Relaxed structures: MgS/MgS0.875Te0.125 on MgS(001)

Each layer is strained to the substrate's lattice, and an alloy is one quasirandom cell.

A superlattice of the two layers (Mg48S45Te3), relaxed in r2SCAN:
96
Lattice="7.9861 0 0 0 7.9861 0 0 0 34.5427" pbc="T T T"
Mg 0.005 4.012 0.69
Mg 3.983 3.999 0.661
Mg 3.951 7.983 0.727
Mg 0.036 7.968 0.757
S 2.002 4 2.109
S 5.979 4 2.086
S 5.979 7.981 2.106
S 2.003 7.981 2.181
Mg 1.998 2.017 3.542
Mg 5.985 2.003 3.51
Mg 5.982 5.984 3.522
Mg 2 5.97 3.554
S 4 2.002 4.943
S 7.976 2.002 4.936
S 7.976 5.985 4.943
S 4 5.985 4.954
Mg 7.984 0.002 6.35
Mg 3.994 0.003 6.355
Mg 3.995 3.99 6.363
Mg 7.982 3.991 6.357
S 1.994 0.001 7.768
S 5.99 0.001 7.768
S 1.994 3.991 7.768
S 5.99 3.991 7.768
Mg 1.995 1.997 9.184
Mg 5.99 1.999 9.178
Mg 1.996 5.988 9.182
Mg 5.99 5.986 9.175
S 3.998 2.005 10.592
S 7.981 2.004 10.593
S 3.998 5.981 10.591
S 7.981 5.98 10.591
Mg 4.014 0 11.988
Mg 3.999 3.992 12.02
Mg 7.981 3.993 12.02
Mg 7.966 7.985 11.988
S 1.997 0.001 13.354
S 5.99 0 13.428
S 1.996 3.991 13.431
S 5.991 3.991 13.45
Mg 1.996 1.956 14.797
Mg 1.995 6.03 14.791
Mg 5.992 1.988 14.863
Mg 5.992 5.996 14.859
S 0.033 1.95 16.247
S 3.963 1.949 16.241
S 0.033 6.036 16.241
S 3.962 6.034 16.232
Mg 0.165 3.995 17.57
Mg 3.826 3.996 17.564
Mg 3.99 7.98 17.74
Mg 0.007 7.983 17.75
S 2.001 4 19.169
Te 5.985 4.004 19.163
S 2.004 7.976 19.181
S 5.986 7.977 19.18
Mg 2.017 1.994 20.594
Mg 2.003 5.989 20.625
Mg 5.97 1.841 20.754
Mg 5.985 6.147 20.788
S 0.039 1.974 22.047
S 3.955 1.972 22.117
S 0.04 6.011 22.122
S 3.956 6.01 22.14
Mg 0.024 0.039 23.505
Mg 0.004 3.955 23.47
Mg 3.992 3.984 23.533
Mg 3.974 0.006 23.569
S 1.969 0.041 24.939
S 6.022 0.046 24.929
S 1.968 3.946 24.933
S 6.021 3.949 24.928
Mg 1.844 5.997 26.253
Mg 6.152 5.989 26.271
Mg 1.994 1.976 26.42
Mg 5.998 1.998 26.447
S 3.975 1.949 27.867
S 0.023 1.966 27.87
S 0.02 6.032 27.855
Te 3.985 6.027 27.876
Mg 0.161 4.003 29.217
Mg 0.002 0.007 29.381
Mg 3.823 3.817 29.393
Mg 4.004 0.166 29.557
S 1.958 0.033 30.895
S 6.037 0.028 30.916
S 1.944 3.967 30.905
Te 6.035 3.971 30.908
Mg 1.99 6 32.306
Mg 1.952 1.992 32.366
Mg 6.016 1.837 32.54
Mg 5.993 6.154 32.486
S 3.943 1.967 33.826
S 0.045 6.023 33.827
S 3.945 6.023 33.81
S 0.041 1.966 33.894
